Relaxed crystal structures

Mo3P4 (P63/mmc), relaxed in r2SCAN:
{"group": "P6_3/mmc", "cell": {"a": 3.209, "c": 23.215}, "sites": [["Mo", "2b", 0, 0, 0.25], ["Mo", "4e", 0, 0, 0.1121], ["P", "4f", "1/3", "2/3", 0.1815], ["P", "4f", "1/3", "2/3", 0.0436]]}

Mo3P4 (P63/mmc), relaxed in r2SCAN:
{"group": "P6_3/mmc", "cell": {"a": 3.291, "c": 22.702}, "sites": [["Mo", "2c", "1/3", "2/3", 0.25], ["Mo", "4f", "1/3", "2/3", 0.1117], ["P", "4e", 0, 0, 0.0473], ["P", "4e", 0, 0, 0.1814]]}

MoP2 (Pm), relaxed in r2SCAN:
{"group": "Pm", "cell": {"a": 5.63, "b": 3.273, "c": 11.215, "beta": 100.88}, "sites": [["Mo", "1a", 0.5905, 0, 0.152], ["Mo", "1a", 0.4636, 0, 0.8621], ["Mo", "1b", 0.0723, 0.5, 0.1532], ["Mo", "1b", -0.0157, 0.5, 0.8673], ["P", "1a", 0.1969, 0, 0.0126], ["P", "1b", 0.6917, 0.5, 0.0044], ["P", "1a", 0.2982, 0, 0.2847], ["P", "1a", 0.0793, 0, 0.7219], ["P", "1b", 0.7978, 0.5, 0.2943], ["P", "1b", 0.5977, 0.5, 0.7321], ["P", "1a", 0.318, 0, 0.4824], ["P", "1b", 0.5884, 0.5, 0.532]]}

Mo5P6 (Pm), relaxed in r2SCAN:
{"group": "Pm", "cell": {"a": 5.605, "b": 3.242, "c": 36.582, "beta": 93.74}, "sites": [["Mo", "1a", 0.4998, 0, 0.9583], ["Mo", "1b", 0.0172, 0.5, 0.9597], ["Mo", "1a", 0.5469, 0, 0.0458], ["Mo", "1b", 0.045, 0.5, 0.0463], ["Mo", "1a", 0.5833, 0, 0.133], ["Mo", "1b", 0.0826, 0.5, 0.1331], ["Mo", "1a", 0.62, 0, 0.2201], ["Mo", "1b", 0.1201, 0.5, 0.2201], ["Mo", "1a", 0.6571, 0, 0.3072], ["Mo", "1b", 0.1572, 0.5, 0.3072], ["Mo", "1a", 0.6944, 0, 0.3943], ["Mo", "1b", 0.1943, 0.5, 0.3943], ["Mo", "1a", 0.7316, 0, 0.4814], ["Mo", "1b", 0.2314, 0.5, 0.4814], ["Mo", "1a", 0.7683, 0, 0.5685], ["Mo", "1b", 0.269, 0.5, 0.5685], ["Mo", "1a", 0.8053, 0, 0.6554], ["Mo", "1b", 0.3061, 0.5, 0.6556], ["Mo", "1a", 0.8498, 0, 0.7428], ["Mo", "1b", 0.3345, 0.5, 0.7423], ["P", "1a", 0.1489, 0, 0.915], ["P", "1b", 0.6658, 0.5, 0.9184], ["P", "1a", 0.1932, 0, 0.0034], ["P", "1b", 0.6941, 0.5, 0.002], ["P", "1a", 0.2313, 0, 0.0894], ["P", "1b", 0.7304, 0.5, 0.0892], ["P", "1a", 0.2679, 0, 0.1763], ["P", "1b", 0.768, 0.5, 0.1764], ["P", "1a", 0.305, 0, 0.2635], ["P", "1b", 0.8051, 0.5, 0.2636], ["P", "1a", 0.3422, 0, 0.3508], ["P", "1b", 0.8422, 0.5, 0.3508], ["P", "1a", 0.3795, 0, 0.438], ["P", "1b", 0.8794, 0.5, 0.438], ["P", "1a", 0.4167, 0, 0.5252], ["P", "1b", 0.9167, 0.5, 0.5253], ["P", "1a", 0.4535, 0, 0.6124], ["P", "1b", 0.9542, 0.5, 0.6122], ["P", "1a", 0.4931, 0, 0.6991], ["P", "1b", 0.9882, 0.5, 0.6984], ["P", "1a", 0.5246, 0, 0.783], ["P", "1b", 1.0285, 0.5, 0.7864], ["P", "1a", 0.4625, 0, 0.8418], ["P", "1b", 0.7197, 0.5, 0.8587]]}

MoP2 (Pnma), relaxed in r2SCAN:
{"group": "Pnma", "cell": {"a": 22.026, "b": 3.273, "c": 5.62}, "sites": [["Mo", "4c", 0.1766, 0.75, 0.8891], ["Mo", "4c", 0.1793, 0.25, 0.4094], ["P", "4c", 0.0116, 0.25, 0.1271], ["P", "4c", 0.1116, 0.25, 0.0722], ["P", "4c", 0.1068, 0.75, 0.5579], ["P", "4c", 0.2475, 0.25, 0.0653]]}

MoP2 (Pm), relaxed in PBEsol:
{"group": "Pm", "cell": {"a": 5.534, "b": 3.234, "c": 10.896, "beta": 100.66}, "sites": [["Mo", "1a", 0.5905, 0, 0.152], ["Mo", "1a", 0.4729, 0, 0.8549], ["Mo", "1b", 0.0785, 0.5, 0.1454], ["Mo", "1b", 0.9809, 0.5, 0.8494], ["P", "1a", 0.1962, 0, -0.0002], ["P", "1b", 0.6951, 0.5, 0.0001], ["P", "1a", 0.2911, 0, 0.2868], ["P", "1a", 0.095, 0, 0.7046], ["P", "1b", 0.8139, 0.5, 0.2984], ["P", "1b", 0.5857, 0.5, 0.7156], ["P", "1a", 0.1811, 0, 0.4864], ["P", "1b", 0.4645, 0.5, 0.5135]]}

Mo5P6 (P-6m2), relaxed in r2SCAN:
{"group": "P-6m2", "cell": {"a": 3.262, "c": 17.777}, "sites": [["Mo", "1a", 0, 0, 0], ["Mo", "2g", 0, 0, 0.1782], ["Mo", "2g", 0, 0, 0.3557], ["P", "2h", "1/3", "2/3", 0.0893], ["P", "2h", "1/3", "2/3", 0.2668], ["P", "2h", "1/3", "2/3", 0.4392]]}

Mo5P6 (P-62m), relaxed in r2SCAN:
{"group": "P-62m", "cell": {"a": 5.545, "c": 6.366}, "sites": [["Mo", "1a", 0, 0, 0], ["Mo", "2c", "1/3", "2/3", 0], ["Mo", "2d", "1/3", "2/3", 0.5], ["P", "6i", 0.3245, 0, 0.2509]]}
